Relaxed structures: P4/mmm TiAl(101) on I4122 CdAs2(110)

4 cells of TiAl(101) on 2 of CdAs2(110), with [10-1] along [001]; the film is strained by +0.8% and −4.8% in the plane and +0.6% along its normal. The learned potential PET-MAD placed the film on the substrate, for up to three pairs of terminations. DFT then relaxed up to 6 Å on each side of the interface, with the rest of the substrate held and the rest of the film rigid, and the same atoms of each slab alone.

The interface (20 Al, 32 As, 16 Cd and 20 Ti atoms), relaxed in r2SCAN+rVV10:
88
Lattice="4.7008 0 0 0 11.3092 0 0 0 46.08" pbc="T T F"
Cd 0.021 11.258 6.96
As 0.635 4.64 8.299
As 4.064 6.673 8.296
As 1.862 1.122 8.428
As 2.836 10.188 8.441
Cd 3.63 2.998 9.475
Cd 1.07 8.304 9.482
As 0.577 1.075 10.504
As 1.734 4.602 10.469
As 2.966 6.702 10.469
As 4.131 10.235 10.514
Cd 2.35 0 12.248
Cd 0 5.655 12.248
As 4.113 1.071 14.004
As 2.938 4.583 14.004
As 1.763 6.726 14.004
As 0.588 10.238 14.004
Cd 1.175 2.827 15.075
Cd 3.526 8.482 15.075
As 2.938 1.071 16.147
As 4.113 4.583 16.147
As 0.588 6.726 16.147
As 1.763 10.238 16.147
Cd 0 0 17.903
Cd 2.35 5.655 17.903
As 1.763 1.071 19.659
As 0.588 4.583 19.659
As 4.113 6.726 19.659
As 2.938 10.238 19.659
Cd 3.526 2.827 20.73
Cd 1.175 8.482 20.73
As 0.588 1.071 21.801
As 1.763 4.583 21.801
As 2.938 6.726 21.801
As 4.113 10.238 21.801
Cd 2.515 0.42 23.552
Cd 4.638 5.479 23.593
As 1.682 7.193 24.863
Cd 3.731 8.841 24.894
As 4.187 1.721 25.206
As 0.649 10.89 25.302
As 2.78 5.072 25.579
Cd 1.026 3.285 27.018
Cd 1.186 7.585 27.351
As 3.011 1.527 27.461
As 4.071 5.401 27.716
As 3.56 8.873 27.787
As 0.981 11.111 27.772
Ti 4.609 1.241 29.61
Ti 0.033 9.742 29.739
Al 2.241 2.676 29.798
Ti 4.645 4.045 29.787
Al 2.257 5.465 29.8
Ti 4.653 6.907 29.779
Al 2.305 8.278 29.895
Al 2.371 11.111 29.895
Ti 3.066 1.247 32.099
Al 0.705 2.634 32.083
Ti 3.025 4.052 32.1
Al 0.693 5.466 32.096
Ti 3.03 6.861 32.109
Al 0.695 8.291 32.117
Ti 3.053 9.72 32.118
Al 0.718 11.152 32.08
Ti 1.472 1.231 34.422
Al 3.822 2.645 34.422
Ti 1.472 4.059 34.422
Al 3.822 5.472 34.422
Ti 1.472 6.886 34.422
Al 3.822 8.3 34.422
Ti 1.472 9.713 34.422
Al 3.822 11.127 34.422
Ti 4.592 1.229 36.724
Al 2.242 2.644 36.744
Ti 4.592 4.057 36.724
Al 2.242 5.472 36.744
Ti 4.592 6.884 36.724
Al 2.242 8.299 36.744
Ti 4.592 9.711 36.724
Al 2.242 11.126 36.744
Ti 2.999 1.228 39.013
Ti 2.999 4.056 39.013
Ti 2.999 6.883 39.013
Ti 2.999 9.71 39.013
Al 0.666 2.641 39.153
Al 0.666 5.468 39.153
Al 0.666 8.295 39.153
Al 0.666 11.123 39.153

The strained slab of P4/mmm TiAl(101) alone (20 Al and 20 Ti atoms), relaxed in r2SCAN+rVV10:
40
Lattice="4.7008 0 0 0 11.3092 0 0 0 23.04" pbc="T T F"
Al 2.275 2.634 6.807
Al 2.275 5.462 6.807
Al 2.275 8.289 6.807
Al 2.275 11.116 6.807
Ti 4.635 1.221 6.952
Ti 4.635 4.048 6.953
Ti 4.635 6.875 6.953
Ti 4.635 9.703 6.953
Ti 3.061 1.222 9.205
Al 0.719 2.635 9.2
Ti 3.061 4.049 9.205
Al 0.719 5.462 9.2
Ti 3.061 6.876 9.205
Al 0.719 8.29 9.2
Ti 3.061 9.704 9.205
Al 0.719 11.117 9.2
Ti 1.486 1.222 11.522
Al 3.836 2.636 11.522
Ti 1.486 4.049 11.522
Al 3.836 5.463 11.522
Ti 1.486 6.877 11.522
Al 3.836 8.29 11.522
Ti 1.486 9.704 11.522
Al 3.836 11.118 11.522
Ti 4.606 1.22 13.825
Al 2.256 2.635 13.844
Ti 4.606 4.047 13.825
Al 2.256 5.462 13.844
Ti 4.606 6.875 13.825
Al 2.256 8.29 13.844
Ti 4.606 9.702 13.825
Al 2.256 11.117 13.844
Ti 3.013 1.219 16.113
Ti 3.013 4.046 16.113
Ti 3.013 6.874 16.113
Ti 3.013 9.701 16.113
Al 0.68 2.631 16.253
Al 0.68 5.459 16.253
Al 0.68 8.286 16.253
Al 0.68 11.113 16.253
